Relaxed point defects in Bi2Te3 (R-3m)

Each is one defect in a periodic cell, named by the atoms that it adds and removes. Nearby atoms may have rearranged, and its site needn't be the most stable one. Unless it was free, the lattice is the bulk crystal's, which may come from another functional.

One Te vacancy (Bi24Te35), relaxed in r2SCAN+rVV10:
59
Lattice="6.5892 -11.4128 0 -4.3928 20.2895 10.4892 -13.1784 -7.6086 0" pbc="T T T"
Te -4.4 -15.223 0.001
Te -2.231 -11.411 0.015
Te -8.795 -7.612 0.001
Te -4.409 -7.64 0.015
Te -0.007 -7.613 0.038
Te -6.615 -3.819 0.001
Bi -8.724 -12.645 1.931
Bi -10.992 -8.869 2.009
Bi -13.177 -5.085 2.009
Bi -8.798 -5.079 2.038
Bi -4.418 -5.091 2.039
Bi -6.617 -1.281 2.039
Bi -2.199 -1.27 1.997
Bi -4.416 -12.695 2.059
Bi -6.613 -8.89 2.059
Bi -2.204 -8.881 2.079
Bi 2.2 -8.852 2.064
Bi 0.023 -5.081 2.064
Te -8.811 -10.159 3.723
Te -11.02 -6.363 3.741
Te -13.204 -2.551 3.723
Te -4.403 -2.542 3.703
Te -0.023 -2.501 3.728
Te -2.177 1.231 3.728
Te -4.374 5.083 3.73
Te -6.607 -6.343 3.752
Te -2.211 -6.323 3.751
Te -8.796 -2.55 3.752
Te -6.581 1.247 3.751
Te -11.004 1.255 3.764
Te -8.774 -0.013 6.745
Te -10.988 3.821 6.745
Te -6.605 3.795 6.737
Te -0.024 7.595 6.727
Te -6.599 -3.81 6.752
Te -4.324 -0.027 6.775
Te -2.186 3.746 6.753
Te 2.14 3.742 6.768
Te -4.438 7.646 6.753
Te -8.774 7.682 6.775
Te -2.279 11.395 6.768
Bi -8.798 2.529 8.44
Bi -4.405 2.517 8.43
Bi -6.612 6.339 8.43
Bi -2.221 6.326 8.427
Bi 2.194 6.315 8.407
Bi -0.023 10.155 8.407
Bi -8.512 10.303 8.363
Bi -2.22 13.935 8.437
Bi -10.973 6.376 8.455
Bi -13.143 10.135 8.455
Bi -4.499 10.149 8.516
Bi -6.639 13.855 8.516
Te -2.277 8.893 10.405
Te -6.615 16.407 10.405
Te -10.944 8.899 10.48
Te 2.165 8.858 10.457
Te -0.007 12.666 10.472
Te -2.213 16.486 10.472
